Relaxed crystal structures

CuBe4O5 (Imma), relaxed in r2SCAN+U:
{"group": "Imma", "cell": {"a": 40.426, "b": 5.437, "c": 2.717}, "sites": [["Cu", "4b", 0, 0, 0.5], ["Cu", "4c", 0.25, 0.25, 0.25], ["O", "8f", 0.0336, 0, 0], ["Be", "8i", 0.0563, 0.25, 0], ["O", "8i", 0.0796, 0.25, 0.5001], ["Be", "8f", 0.3972, 0, 0], ["O", "8f", 0.126, 0, 0], ["Be", "8i", 0.1492, 0.25, -0.0019], ["O", "8i", 0.1724, 0.25, 0.4965], ["Be", "8f", 0.3043, 0, 0], ["O", "8f", 0.2191, 0, 0]]}

CuBe4O5 (Imma), relaxed in HSE06:
{"group": "Imma", "cell": {"a": 40.304, "b": 5.434, "c": 2.715}, "sites": [["Cu", "4b", 0, 0, 0.5], ["Cu", "4c", 0.25, 0.25, 0.25], ["O", "8f", 0.0335, 0, 0], ["Be", "8i", 0.0564, 0.25, 0], ["O", "8i", 0.0796, 0.25, 0.5001], ["Be", "8f", 0.3972, 0, 0], ["O", "8f", 0.126, 0, 0], ["Be", "8i", 0.1492, 0.25, -0.0018], ["O", "8i", 0.1725, 0.25, 0.4967], ["Be", "8f", 0.3043, 0, 0], ["O", "8f", 0.2192, 0, 0]]}

Cu2Be7O9 (P-4b2), relaxed in r2SCAN+U:
{"group": "P-4b2", "cell": {"a": 5.421, "c": 18.19}, "sites": [["O", "2a", 0, 0, 0], ["O", "2c", 0, 0.5, 0], ["Cu", "8i", 0.248, 0.1361, 0.0682], ["O", "8i", -0.0023, 0.2502, 0.1378], ["Be", "4e", 0, 0, 0.1896], ["Be", "4f", 0, 0.5, 0.1895], ["O", "8i", 0.25, 0.0016, 0.2414], ["Be", "8i", 0.2501, 0.2509, 0.2931], ["O", "8i", 0, 0.25, 0.3448], ["Be", "4e", 0, 0, 0.3965], ["Be", "4f", 0, 0.5, 0.3965], ["O", "8i", 0.25, 0, 0.4483], ["Be", "4h", 0.25, 0.75, 0.5]]}

CuBe4O5 (Ama2), relaxed in r2SCAN+U:
{"group": "Ama2", "cell": {"a": 5.435, "b": 2.719, "c": 40.371}, "sites": [["O", "4a", 0, 0, 0], ["Cu", "4b", 0.25, 0.2789, 0.0297], ["O", "4a", 0, 0, 0.5611], ["Be", "4a", 0, 0, 0.0843], ["O", "4b", 0.25, 0.0033, 0.1076], ["Be", "4b", 0.25, 0.5018, 0.1308], ["O", "4a", 0, 0, 0.6541], ["Be", "4a", 0, 0, 0.1773], ["O", "4b", 0.25, -0.0001, 0.2006], ["Be", "4b", 0.25, 0.5, 0.2238], ["O", "4a", 0, 0, 0.7471], ["Be", "4a", 0, 0, 0.2703], ["O", "4b", 0.25, 0, 0.2935], ["Be", "4b", 0.25, 0.5, 0.3168], ["O", "4a", 0, 0, 0.84], ["Be", "4a", 0, 0, 0.3633], ["O", "4b", 0.25, -0.0001, 0.3865], ["Be", "4b", 0.25, 0.5, 0.4098], ["O", "4a", 0, 0, 0.9325], ["Cu", "4a", 0, 0, 0.4661]]}

Cu3B7O13 (F-43c), relaxed in r2SCAN+U:
{"group": "F-43c", "cell": {"a": 12.011}, "sites": [["Cu", "24c", 0, 0.25, 0.25], ["B", "24d", 0.25, 0, 0], ["B", "32e", 0.0808, 0.0808, 0.0808], ["O", "8a", 0, 0, 0], ["O", "96h", 0.0191, 0.0984, 0.1807]]}
